Relaxed structures: I41/amd Sn(100) on P4/mbm Nb3Si2(100)

5 cells of Sn(100) on 4 of Nb3Si2(100), with [01-1] along [010]; the film is strained by +4.2% and −2.9% in the plane and −0.4% along its normal. The learned potential PET-MAD placed the film on the substrate, for up to three pairs of terminations. DFT then relaxed up to 6 Å on each side of the interface, with the rest of the substrate held and the rest of the film rigid, and the same atoms of each slab alone.

The interface (Nb48Si32Sn40), relaxed in r2SCAN+rVV10:
120
Lattice="0 6.7197 0 -13.9897 0 0 0 0 38.4" pbc="T T F"
Si -13.988 2.486 7.589
Si -10.49 2.486 7.589
Si -6.993 2.486 7.589
Si -3.495 2.486 7.589
Nb -12.239 4.305 8.143
Nb -8.742 4.305 8.143
Nb -5.245 4.305 8.143
Nb -1.747 4.305 8.143
Nb -12.241 1.18 9.035
Nb -8.744 1.18 9.035
Nb -5.246 1.18 9.035
Nb -1.749 1.18 9.035
Si -13.988 5.9 9.157
Si -10.491 5.9 9.157
Si -6.993 5.9 9.157
Si -3.496 5.9 9.157
Nb -13.988 3.363 10.147
Nb -10.491 3.363 10.147
Nb -6.993 3.363 10.147
Nb -3.496 3.363 10.147
Si -10.493 0.83 10.96
Si -6.996 0.83 10.96
Si -3.499 0.83 10.96
Si -0.001 0.83 10.96
Nb -12.241 5.587 11.314
Nb -8.744 5.587 11.314
Nb -5.246 5.587 11.314
Nb -1.749 5.587 11.314
Nb -12.242 2.194 12.343
Nb -8.744 2.194 12.343
Nb -5.247 2.194 12.343
Nb -1.749 2.194 12.343
Si -10.492 4.215 12.623
Si -6.995 4.215 12.623
Si -3.497 4.215 12.623
Si 0 4.215 12.623
Nb -10.492 0 13.478
Nb -6.995 0 13.478
Nb -3.497 0 13.478
Nb 0 0 13.478
Si -10.492 2.505 14.333
Si -6.995 2.505 14.333
Si -3.497 2.505 14.333
Si 0 2.505 14.333
Nb -12.241 4.514 14.632
Nb -8.744 4.514 14.632
Nb -5.246 4.514 14.632
Nb -1.749 4.514 14.632
Nb -12.237 1.13 15.662
Nb -8.747 1.135 15.663
Nb -5.243 1.132 15.664
Nb -1.754 1.135 15.662
Si -10.492 5.866 15.99
Si -6.996 5.86 15.989
Si -3.497 5.866 15.989
Si -0.002 5.86 15.987
Nb -10.496 3.348 16.852
Nb -3.504 3.348 16.852
Nb -7.002 3.361 16.869
Nb -0.007 3.361 16.866
Si -13.983 0.85 17.667
Si -10.496 0.842 17.727
Si -3.505 0.842 17.726
Si -6.987 0.852 17.671
Nb -12.225 5.568 17.974
Nb -8.751 5.595 17.971
Nb -5.228 5.568 17.977
Nb -1.758 5.593 17.97
Nb -12.268 2.234 18.908
Nb -5.273 2.234 18.919
Nb -8.721 2.254 18.888
Nb -1.726 2.252 18.88
Si -10.496 4.16 19.4
Si -3.499 4.156 19.405
Si -7.008 4.317 19.423
Si -0.019 4.313 19.418
Nb -7.02 0.17 20.183
Nb -0.005 0.166 20.18
Nb -10.548 6.565 20.193
Nb -3.525 6.563 20.189
Sn -7.393 2.797 21.61
Sn -0.457 2.812 21.6
Sn -4.677 1.639 22.014
Sn -11.729 1.669 22.003
Sn -10.104 4.173 22.139
Sn -3.174 4.203 22.162
Sn -12.852 5.367 22.259
Sn -5.91 5.392 22.288
Sn -1.776 0.14 22.396
Sn -8.817 0.18 22.393
Sn -4.806 1.526 24.969
Sn -11.87 1.572 24.959
Sn -2.013 0.216 25.244
Sn -9.074 0.26 25.24
Sn -10.303 4.197 25.25
Sn -13.117 5.554 25.18
Sn -6.208 5.591 25.204
Sn -7.505 2.867 25.283
Sn -0.6 2.915 25.304
Sn -3.395 4.231 25.267
Sn -10.347 0.868 28.139
Sn -3.603 0.991 28.14
Sn -13.145 2.212 28.139
Sn -6.401 2.335 28.14
Sn -1.953 3.556 28.139
Sn -9.199 3.679 28.14
Sn -4.751 4.9 28.139
Sn -11.997 5.023 28.14
Sn -7.549 6.243 28.139
Sn -0.805 6.367 28.14
Sn -2.058 0.247 30.903
Sn -9.118 0.28 30.902
Sn -11.916 1.624 30.902
Sn -4.856 1.591 30.903
Sn -7.654 2.934 30.903
Sn -0.724 2.968 30.902
Sn -10.452 4.279 30.903
Sn -3.522 4.312 30.902
Sn -13.25 5.622 30.903
Sn -6.32 5.656 30.902

The strained slab of I41/amd Sn(100) alone (Sn40), relaxed in r2SCAN+rVV10:
40
Lattice="0 6.7197 0 -13.9897 0 0 0 0 21.6" pbc="T T F"
Sn -10.693 1.002 6.563
Sn -3.709 0.999 6.558
Sn -13.495 2.341 6.56
Sn -6.504 2.348 6.554
Sn -9.302 3.693 6.564
Sn -2.302 3.684 6.559
Sn -12.099 5.032 6.557
Sn -5.097 5.031 6.562
Sn -7.897 6.375 6.561
Sn -0.909 6.372 6.564
Sn -2.247 0.3 9.303
Sn -9.336 0.35 9.304
Sn -5.043 1.644 9.298
Sn -12.138 1.692 9.304
Sn -7.838 2.991 9.301
Sn -0.946 3.035 9.3
Sn -10.641 4.332 9.302
Sn -3.742 4.378 9.303
Sn -13.437 5.674 9.304
Sn -6.539 5.724 9.304
Sn -10.564 0.928 12.281
Sn -3.82 1.051 12.282
Sn -13.362 2.272 12.281
Sn -6.618 2.395 12.282
Sn -2.171 3.616 12.281
Sn -9.416 3.739 12.282
Sn -4.968 4.96 12.281
Sn -12.214 5.083 12.282
Sn -7.766 6.304 12.281
Sn -1.022 6.427 12.282
Sn -9.335 0.341 15.045
Sn -2.275 0.307 15.046
Sn -12.133 1.685 15.045
Sn -5.073 1.651 15.046
Sn -7.871 2.995 15.046
Sn -0.941 3.029 15.045
Sn -10.669 4.339 15.046
Sn -3.739 4.372 15.045
Sn -13.467 5.683 15.046
Sn -6.537 5.716 15.045

The interface (Nb48Si32Sn40), relaxed in r2SCAN+rVV10:
120
Lattice="0 6.7197 0 -13.9897 0 0 0 0 35.84" pbc="T T F"
Nb -12.242 1.27 6.587
Nb -8.744 1.27 6.587
Nb -5.247 1.27 6.587
Nb -1.749 1.27 6.587
Si -10.494 5.93 6.627
Si -6.996 5.93 6.627
Si -3.499 5.93 6.627
Si -0.002 5.93 6.627
Nb -10.494 3.372 7.488
Nb -6.997 3.372 7.488
Nb -3.499 3.372 7.488
Nb -0.002 3.372 7.488
Si -10.493 0.862 8.39
Si -6.996 0.862 8.39
Si -3.499 0.862 8.39
Si -0.001 0.862 8.39
Nb -12.241 5.603 8.719
Nb -8.744 5.603 8.719
Nb -5.246 5.603 8.719
Nb -1.749 5.603 8.719
Nb -12.242 2.197 9.735
Nb -8.744 2.197 9.735
Nb -5.247 2.197 9.735
Nb -1.749 2.197 9.735
Si -10.493 4.182 9.993
Si -6.996 4.182 9.993
Si -3.498 4.182 9.993
Si -0.001 4.182 9.993
Nb -10.494 6.71 10.868
Nb -6.997 6.71 10.868
Nb -3.499 6.71 10.868
Nb -0.002 6.71 10.868
Si -10.492 2.505 11.709
Si -6.995 2.505 11.709
Si -3.497 2.505 11.709
Si 0 2.505 11.709
Nb -12.241 4.514 12.008
Nb -8.744 4.514 12.008
Nb -5.246 4.514 12.008
Nb -1.749 4.514 12.008
Nb -12.241 1.154 13.06
Nb -8.744 1.154 13.06
Nb -5.246 1.154 13.06
Nb -1.749 1.154 13.06
Si -10.492 5.865 13.359
Si -6.995 5.865 13.359
Si -3.497 5.865 13.359
Si 0 5.865 13.359
Nb -10.497 3.348 14.216
Nb -6.997 3.348 14.219
Nb -3.5 3.349 14.214
Nb -0.002 3.349 14.22
Si -13.987 0.824 15.101
Si -10.494 0.826 15.092
Si -6.991 0.823 15.103
Si -3.499 0.827 15.091
Nb -12.243 5.564 15.347
Nb -8.745 5.555 15.342
Nb -5.249 5.565 15.345
Nb -1.748 5.554 15.342
Nb -12.237 2.249 16.354
Nb -8.738 2.206 16.373
Nb -1.744 2.209 16.376
Nb -5.242 2.253 16.351
Si -10.479 4.237 16.716
Si -7.009 4.23 16.714
Si -3.483 4.242 16.716
Si -0.008 4.229 16.717
Nb -10.516 0.033 17.629
Nb -3.523 0.042 17.626
Nb -0.019 0.006 17.647
Nb -7.008 0.009 17.654
Si -10.461 2.513 18.406
Si -6.98 2.513 18.419
Si -3.479 2.52 18.408
Si -0.004 2.515 18.425
Nb -5.253 4.601 18.548
Nb -8.735 4.486 18.639
Nb -1.737 4.483 18.645
Nb -12.239 4.589 18.558
Sn -12.315 0.93 19.989
Sn -5.265 0.887 20.021
Sn -2.341 0.017 20.306
Sn -9.468 6.681 20.377
Sn -6.887 5.225 20.9
Sn -8.119 2.464 21.04
Sn -10.896 3.726 21.002
Sn -3.971 3.726 20.986
Sn -13.823 5.223 20.951
Sn -1.191 2.554 21.076
Sn -3.789 0.243 23.014
Sn -10.679 0.156 23.171
Sn -13.39 1.562 23.572
Sn -6.492 1.646 23.668
Sn -7.936 5.647 23.736
Sn -9.411 2.923 23.831
Sn -2.365 2.88 23.834
Sn -12.216 4.338 23.822
Sn -5.07 4.332 23.806
Sn -1.092 5.705 23.782
Sn -5.12 0.948 26.626
Sn -12.366 1.071 26.627
Sn -7.918 2.291 26.626
Sn -1.174 2.415 26.627
Sn -10.716 3.635 26.626
Sn -3.972 3.759 26.627
Sn -13.514 4.979 26.626
Sn -6.77 5.102 26.627
Sn -2.322 6.323 26.626
Sn -9.568 6.446 26.627
Sn -10.821 0.326 29.391
Sn -3.891 0.36 29.39
Sn -13.619 1.67 29.391
Sn -6.689 1.704 29.39
Sn -9.487 3.048 29.39
Sn -2.427 3.014 29.391
Sn -12.285 4.392 29.39
Sn -5.225 4.358 29.391
Sn -8.023 5.702 29.391
Sn -1.093 5.736 29.39

The interface (Nb48Si32Sn40), relaxed in r2SCAN+rVV10:
120
Lattice="0 6.7197 0 -13.9897 0 0 0 0 38.4" pbc="T T F"
Nb -10.493 6.678 7.65
Nb -6.995 6.678 7.65
Nb -3.498 6.678 7.65
Nb -0.001 6.678 7.65
Si -10.491 2.564 8.086
Si -6.994 2.564 8.086
Si -3.496 2.564 8.086
Si 0.001 2.564 8.086
Nb -12.239 4.481 8.742
Nb -8.742 4.481 8.742
Nb -5.245 4.481 8.742
Nb -1.747 4.481 8.742
Nb -12.24 1.118 9.522
Nb -8.743 1.118 9.522
Nb -5.245 1.118 9.522
Nb -1.748 1.118 9.522
Si -10.491 5.838 10.002
Si -6.994 5.838 10.002
Si -3.496 5.838 10.002
Si 0.001 5.838 10.002
Nb -10.494 3.339 10.746
Nb -6.997 3.339 10.746
Nb -3.499 3.339 10.746
Nb -0.002 3.339 10.746
Si -10.492 0.865 11.611
Si -6.995 0.865 11.611
Si -3.497 0.865 11.611
Si 0 0.865 11.611
Nb -12.241 5.6 11.965
Nb -8.743 5.6 11.965
Nb -5.246 5.6 11.965
Nb -1.748 5.6 11.965
Nb -12.241 2.206 12.964
Nb -8.744 2.206 12.964
Nb -5.246 2.206 12.964
Nb -1.749 2.206 12.964
Si -10.492 4.215 13.263
Si -6.995 4.215 13.263
Si -3.497 4.215 13.263
Si 0 4.215 13.263
Nb -10.492 0 14.118
Nb -6.995 0 14.118
Nb -3.497 0 14.118
Nb 0 0 14.118
Si -10.499 2.51 14.973
Si -6.988 2.515 14.982
Si -3.496 2.515 14.987
Si -0.008 2.513 14.979
Nb -12.254 4.51 15.267
Nb -8.74 4.504 15.262
Nb -5.241 4.511 15.269
Nb -1.755 4.515 15.27
Nb -12.249 1.138 16.3
Nb -8.745 1.139 16.293
Nb -5.241 1.146 16.325
Nb -1.752 1.149 16.325
Si -10.49 5.865 16.601
Si -6.992 5.867 16.615
Si -3.496 5.874 16.647
Si -0.021 5.877 16.633
Nb -10.495 3.34 17.483
Nb -3.485 3.349 17.52
Nb -6.999 3.352 17.509
Nb -0.012 3.35 17.497
Si -10.491 0.794 18.359
Si -7.012 0.8 18.358
Si -3.471 0.809 18.43
Si -0.025 0.813 18.412
Nb -8.755 5.538 18.524
Nb -12.236 5.552 18.505
Nb -1.756 5.528 18.576
Nb -5.257 5.554 18.563
Nb -8.763 2.249 19.547
Nb -12.215 2.282 19.545
Nb -5.276 2.23 19.589
Nb -1.749 2.318 19.623
Si -3.618 4.217 20.046
Si -13.919 4.278 19.984
Si -10.499 4.266 20.031
Si -7.036 4.26 20.031
Sn -12.488 6.499 21.215
Sn -8.474 6.449 21.298
Sn -5.391 6.279 21.398
Sn -1.174 0.597 21.91
Sn -3.787 2.138 22.034
Sn -10.407 2.269 22.002
Sn -7.065 2.428 21.967
Sn -2.016 4.58 22.114
Sn -13.421 3.035 22.241
Sn -10.53 5.2 22.866
Sn -5.13 5.801 24.314
Sn -6.585 3.077 24.741
Sn -0.999 0.498 24.894
Sn -10.633 1.746 25.044
Sn -3.798 1.841 25.052
Sn -7.774 0.346 25.327
Sn -13.453 3.102 25.269
Sn -9.168 4.385 25.346
Sn -2.503 4.589 25.275
Sn -12.281 5.925 25.281
Sn -9.209 1.091 28.072
Sn -2.465 1.215 28.073
Sn -12.007 2.435 28.072
Sn -5.263 2.559 28.073
Sn -0.815 3.779 28.072
Sn -8.061 3.902 28.073
Sn -3.613 5.123 28.072
Sn -10.859 5.247 28.073
Sn -6.411 6.467 28.072
Sn -13.657 6.59 28.073
Sn -7.98 0.504 30.836
Sn -0.92 0.47 30.837
Sn -10.778 1.848 30.836
Sn -3.718 1.814 30.837
Sn -13.576 3.192 30.836
Sn -6.516 3.158 30.837
Sn -9.314 4.502 30.837
Sn -2.384 4.536 30.836
Sn -12.112 5.846 30.837
Sn -5.182 5.88 30.836
